Relaxed crystal structures

LuScSe2 (P4/mmm), relaxed in r2SCAN:
{"group": "P4/mmm", "cell": {"a": 3.921, "c": 5.542}, "sites": [["Sc", "1a", 0, 0, 0], ["Se", "1c", 0.5, 0.5, 0], ["Lu", "1d", 0.5, 0.5, 0.5], ["Se", "1b", 0, 0, 0.5]]}
